Relaxed surfaces of CaPbO3 (R-3)

Miller indices refer to the conventional cell with roughly a = 5.7 Å, c = 15.4 Å. A slab's termination, or an adsorbate's site, needn't be the most stable one. Unless it was free, the lattice is the bulk crystal's, which may come from another functional.

A (0001) slab (6 Ca, 18 O and 6 Pb atoms), relaxed in r2SCAN:
30
Lattice="5.7105 0 0 -2.8552 4.9454 0 0 0 29.5383" pbc="T T F"
Ca 0 0 7.871
O 2.108 0.065 8.404
O 4.6 1.793 8.404
O 1.857 3.087 8.404
Pb 0 3.297 9.439
Pb 2.855 1.648 9.754
O 0.964 1.862 10.838
O -1.725 3.179 10.838
O 0.761 4.849 10.838
Ca 0 0 11.812
Ca 0 3.297 12.62
O 1.681 0.1 13.558
O 4.783 1.406 13.558
O 2.101 3.439 13.558
Pb 2.855 1.648 14.479
Pb 0 0 15.06
O 3.782 0.242 15.98
O 1.174 1.549 15.98
O 3.61 3.155 15.98
Ca 0 3.297 16.918
Ca 2.855 1.648 17.727
O -0.761 1.745 18.7
O 1.725 3.414 18.7
O -0.964 4.732 18.7
Pb 0 0 19.784
Pb 0 3.297 20.1
O 0.747 1.583 21.134
O -1.857 3.507 21.134
O 1.111 4.801 21.134
Ca 2.855 1.648 21.668

A (01-12) slab (6 Ca, 18 O and 6 Pb atoms), relaxed in r2SCAN:
30
Lattice="5.7105 0 0 0 6.0891 0 0 0 25.9425" pbc="T T F"
O 0.712 3.884 7.557
O 1.833 0.891 7.739
Ca 2.717 4.845 7.864
Pb 0.059 2 8.085
O 4.527 0.337 8.609
O 3.966 3.14 8.837
Pb 2.845 1.475 9.627
Ca 5.677 4.698 9.704
O 0.925 2.385 10.054
O 2.144 5.449 10.096
O 3.622 1.287 11.619
O 4.775 4.399 11.83
Ca 5.701 2.184 12.093
Pb 2.853 5.31 12.118
O 1.675 3.712 12.946
O 1.18 0.433 12.997
Ca 2.865 1.962 13.849
Pb 0.002 4.924 13.824
O 3.79 5.836 14.112
O 4.944 2.858 14.324
O 0.711 4.785 15.847
O 1.93 1.76 15.888
Ca 2.888 5.536 16.239
Pb 0.01 2.67 16.316
O 4.6 1.005 17.106
O 4.038 3.808 17.333
Pb 2.796 2.145 17.857
Ca 0.138 5.39 18.079
O 1.023 3.254 18.203
O 2.143 0.262 18.386

A (10-14) slab (8 Ca, 24 O and 8 Pb atoms), relaxed in r2SCAN:
40
Lattice="5.7105 0 0 0 8.3479 0 0 0 26.9163" pbc="T T F"
O 1.189 6.7 7.603
O 2.293 3.766 8.379
O 3.777 7.838 8.411
Pb 2.783 5.816 8.686
Ca 2.828 1.536 8.793
Ca 0.171 3.515 9.168
Pb 5.699 7.426 9.169
O 0.695 1.171 9.43
O 4.72 5.415 9.532
O 1.64 6.446 10.403
O 4.052 2.399 10.505
O 0.929 3.442 11.348
O 4.971 7.763 11.304
Pb 5.708 1.391 11.607
Ca 5.707 5.523 11.821
Ca 2.858 7.297 12.13
Pb 2.87 3.056 12.203
O 1.923 1.032 12.491
O 3.597 5.035 12.603
O 4.528 2.022 13.298
O 1.182 6.326 13.618
O 2.113 3.313 14.313
O 3.788 7.316 14.425
Pb 2.84 5.292 14.713
Ca 2.852 1.05 14.786
Ca 0.003 2.825 15.095
Pb 0.002 6.957 15.309
O 0.739 0.585 15.612
O 4.782 4.906 15.568
O 1.658 5.949 16.412
O 4.07 1.901 16.513
O 0.99 2.933 17.384
O 5.015 7.177 17.487
Pb 0.011 0.922 17.747
Ca 5.54 4.833 17.749
Ca 2.883 6.812 18.123
Pb 2.927 2.532 18.231
O 1.933 0.51 18.505
O 3.417 4.582 18.537
O 4.521 1.648 19.313

A (2-1-16) slab (12 Ca, 36 O and 12 Pb atoms), relaxed in r2SCAN:
60
Lattice="8.3479 0 0 -3.9063 9.0868 0 0 0 25.3732" pbc="T T F"
O -0.551 3.422 7.501
O -1.594 6.154 7.682
O 1.19 0.839 7.83
Ca 3.405 1.228 7.785
Pb 7.466 1.411 7.888
O 3.714 4.915 7.986
O 5.348 2.244 8.211
Pb 5.744 4.348 8.174
O 2.594 8.719 8.187
Ca 1.531 4.209 8.316
Ca 3.417 6.847 9.262
O -0.453 8.861 9.445
O 2.462 2.53 9.54
O 1.135 6.006 9.605
Pb -0.914 6.754 9.585
Pb 1.387 0.594 10.069
O -0.583 1.477 10.069
Ca 5.528 0.512 10.206
O -1.936 4.815 10.167
O -2.926 7.592 10.219
O 3.425 5.22 11.265
Pb 3.077 3.117 11.507
Ca -1.075 3.182 11.494
O 2.45 7.922 11.463
O 5.036 2.255 11.63
O -0.576 6.787 11.803
Pb 1.434 6.004 11.872
O 2.093 1.124 12.008
Ca 5.437 5.994 12.027
O 1.042 3.887 12.074
O 7.306 1.496 13.299
Ca -0.996 8.475 13.346
O 6.255 4.259 13.366
Pb 3.008 8.465 13.501
O 5.017 7.683 13.57
O 3.312 3.128 13.743
Ca 1.075 2.201 13.879
Pb 5.271 2.266 13.866
O 1.992 6.548 13.91
O 4.923 0.163 14.108
O 1.936 0.568 15.206
Ca 2.82 4.871 15.167
O -0.981 6.878 15.154
O 0.583 3.906 15.304
Pb -1.387 4.789 15.305
O 5.886 2.853 15.833
Pb -2.992 7.716 15.788
O 3.307 8.463 15.768
O 4.895 5.609 15.928
Ca 1.025 7.623 16.112
Ca 6.817 1.174 17.057
Pb 2.604 1.035 17.199
O 3 3.139 17.162
O 1.848 5.751 17.186
O 4.634 0.468 17.388
Pb 0.882 3.972 17.485
O -1.19 4.544 17.543
Ca 4.943 4.155 17.588
O -2.312 8.316 17.692
O 0.551 1.961 17.872
